Relaxed structures: Pnma CaTiO3(100) on P42/mnm MgF2(100)

1 cell of CaTiO3(100) on 3 of MgF2(100), with [001] along [01-1]; the film is strained by +4.6% and −2.6% in the plane and −0.7% along its normal. The learned potential PET-MAD placed the film on the substrate, for up to three pairs of terminations. DFT then relaxed up to 6 Å on each side of the interface, with the rest of the substrate held and the rest of the film rigid, and the same atoms of each slab alone.

The interface (14 Ca, 48 F, 24 Mg, 42 O and 14 Ti atoms), relaxed in r2SCAN+rVV10:
142
Lattice="3.0267 4.5863 0 -6.0533 4.5863 0 0 0 50.4" pbc="T T F"
F -0.001 1.638 6.71
F -3.028 6.224 6.71
F -0.001 6.224 6.71
Mg -1.514 2.237 7.693
Mg -4.541 6.823 7.693
Mg -1.514 6.823 7.693
F -3.027 3.308 8.54
F 0 3.308 8.54
F -3.027 7.894 8.54
F -4.541 5.539 9.152
F -1.514 5.539 9.152
F 1.513 5.539 9.152
Mg -0.001 0.003 10.03
Mg -3.027 4.589 10.03
Mg -0.001 4.589 10.03
F -4.54 3.659 10.919
F -1.514 3.66 10.919
F 1.513 3.66 10.919
F 0 1.375 11.44
F -3.027 5.961 11.44
F 0 5.961 11.44
Mg -1.513 2.293 12.34
Mg 1.513 2.293 12.34
Mg -1.513 6.88 12.34
F -3.027 3.198 13.245
F 0 3.198 13.245
F -3.027 7.784 13.245
F -4.54 5.491 13.728
F -1.513 5.491 13.728
F 1.513 5.491 13.728
Mg 0 0 14.633
Mg -3.027 4.586 14.633
Mg 0 4.586 14.633
F -4.54 3.682 15.538
F -1.513 3.682 15.538
F 1.513 3.682 15.538
F 0 1.388 16.022
F -3.027 5.975 16.022
F 0 5.975 16.022
Mg -1.513 2.293 16.927
Mg 1.513 2.293 16.927
Mg -1.513 6.88 16.927
F -3.027 3.198 17.831
F 0 3.198 17.831
F -3.027 7.784 17.831
F -4.54 5.491 18.315
F -1.513 5.491 18.315
F 1.513 5.491 18.315
Mg 0 0 19.22
Mg -3.027 4.586 19.22
Mg 0 4.586 19.22
F -4.538 3.673 20.116
F -1.505 3.652 20.116
F 1.503 3.667 20.104
F -0.01 5.947 20.649
F -3.01 5.973 20.623
F -0.007 1.355 20.657
Mg -1.527 2.28 21.544
Mg -4.529 6.892 21.502
Mg -1.512 6.907 21.555
F 0.002 3.179 22.448
F -3.002 3.265 22.375
F -3.055 7.883 22.36
F -1.521 5.547 22.989
F 1.45 5.505 23.017
F -4.466 5.587 22.953
Mg 0.032 0.077 23.787
Mg -0.053 4.499 23.866
Mg -3.02 4.593 23.858
F -4.562 3.559 24.474
O -1.61 3.662 24.909
F 1.635 3.679 24.883
O 0.285 1.23 25.411
F -0.214 5.764 25.44
O -3.063 5.655 26.065
Ti -4.631 6.648 26.454
Ca -1.429 7.524 26.529
Ti -1.451 4.303 26.564
Ca 1.571 5.419 26.751
O 0.17 3.556 27.026
O -3.359 8.005 27.623
O -2.356 3.11 27.681
O -1.132 5.743 27.942
O -5.148 5.819 28.08
O 1.346 5.314 29.134
Ca -3.053 5.53 29.216
Ti -0.03 6.599 29.246
Ti -2.956 8.918 29.191
Ca 0.079 3.123 29.365
O -4.287 3.588 29.416
O -3.647 7.516 30.352
O -1.046 5.669 30.516
O -2.05 3.023 30.668
O 0.451 1.033 30.769
Ca -1.473 7.804 31.749
O 0.272 3.607 31.846
Ti -1.481 4.405 31.94
Ti -4.509 6.696 31.94
O -3.238 5.205 32.029
Ca 1.537 5.592 32.13
O -0.852 5.901 33.082
O -3.401 7.831 33.096
O 0.665 1.314 33.499
O -1.887 3.243 33.483
O 1.303 5.206 34.549
Ca -3.003 5.594 34.454
Ti 0.031 6.696 34.643
Ti -2.995 8.991 34.644
O -4.269 3.606 34.733
Ca 0.039 3.217 34.833
O -1.078 5.566 35.8
O -3.63 7.496 35.784
O 0.434 0.979 36.189
O -2.118 2.91 36.203
Ca -1.473 7.804 37.157
O 0.272 3.607 37.254
Ti -1.481 4.405 37.348
Ti -4.509 6.696 37.348
O -3.238 5.205 37.437
Ca 1.537 5.592 37.538
O -0.852 5.901 38.49
O -3.401 7.831 38.504
O 0.66 1.332 38.925
O -1.87 3.232 38.898
Ca -2.984 5.653 39.779
O 1.316 5.211 39.994
O -4.265 3.595 40.125
Ti 0.079 6.774 40.082
Ti -2.954 9.077 40.082
Ca 0.043 3.262 40.247
O -1.122 5.466 41.111
O -3.689 7.452 41.125
O 0.47 0.819 41.662
O -2.214 2.833 41.665
Ca -1.385 7.926 42.62
O 0.109 3.364 42.746
Ti -1.418 4.68 42.722
Ti -4.314 6.875 42.732
Ca 1.547 5.466 42.88
O -3.221 5.236 43.022
O -0.574 5.882 43.672
O -3.427 8.033 43.7

The strained slab of Pnma CaTiO3(100) alone (14 Ca, 42 O and 14 Ti atoms), relaxed in r2SCAN+rVV10:
70
Lattice="3.0267 4.5863 0 -6.0533 4.5863 0 0 0 32" pbc="T T F"
O 0.462 0.796 6.935
O -2.385 2.944 6.965
O 0.265 3.604 7.598
Ca -1.475 7.947 7.777
Ti -1.538 4.145 7.907
O -3.072 5.464 7.892
Ti -4.703 6.542 7.892
Ca 1.458 5.495 8.034
O -0.743 5.992 8.972
O -3.441 8.014 8.974
O 0.724 1.384 9.502
O -1.822 3.349 9.517
Ca -2.99 5.587 10.367
O 1.309 5.243 10.531
O -4.267 3.636 10.613
Ti -0.005 6.639 10.562
Ti -3.02 8.925 10.557
Ca 0.039 3.185 10.86
O -1.092 5.614 11.733
O -3.601 7.504 11.706
O 0.446 1.027 12.136
O -2.115 2.954 12.155
Ca -1.473 7.804 13.097
O 0.272 3.608 13.194
Ti -1.481 4.405 13.287
Ti -4.508 6.696 13.288
O -3.238 5.205 13.377
Ca 1.538 5.593 13.478
O -0.851 5.901 14.43
O -3.4 7.831 14.444
O 0.666 1.314 14.847
O -1.886 3.243 14.83
Ca -3.003 5.594 15.802
O 1.303 5.206 15.897
Ti 0.032 6.697 15.991
Ti -2.994 8.991 15.992
O -4.268 3.607 16.081
Ca 0.039 3.218 16.181
O -1.077 5.566 17.148
O -3.629 7.496 17.132
O 0.434 0.979 17.537
O -2.117 2.911 17.551
Ca -1.473 7.804 18.505
O 0.272 3.608 18.602
Ti -1.481 4.405 18.695
Ti -4.508 6.696 18.696
O -3.238 5.205 18.785
Ca 1.538 5.593 18.886
O -0.851 5.901 19.838
O -3.4 7.831 19.852
O -1.869 3.232 20.246
O 0.661 1.332 20.273
Ca -2.983 5.653 21.127
O 1.316 5.211 21.342
Ti 0.079 6.775 21.43
Ti -2.953 9.077 21.43
O -4.264 3.595 21.473
Ca 0.043 3.262 21.595
O -1.122 5.466 22.459
O -3.688 7.452 22.473
O 0.471 0.82 23.01
O -2.214 2.833 23.013
Ca -1.384 7.926 23.968
O 0.11 3.364 24.094
Ti -1.417 4.681 24.07
Ti -4.313 6.875 24.079
Ca 1.548 5.466 24.228
O -3.22 5.237 24.37
O -0.574 5.882 25.02
O -3.427 8.033 25.048
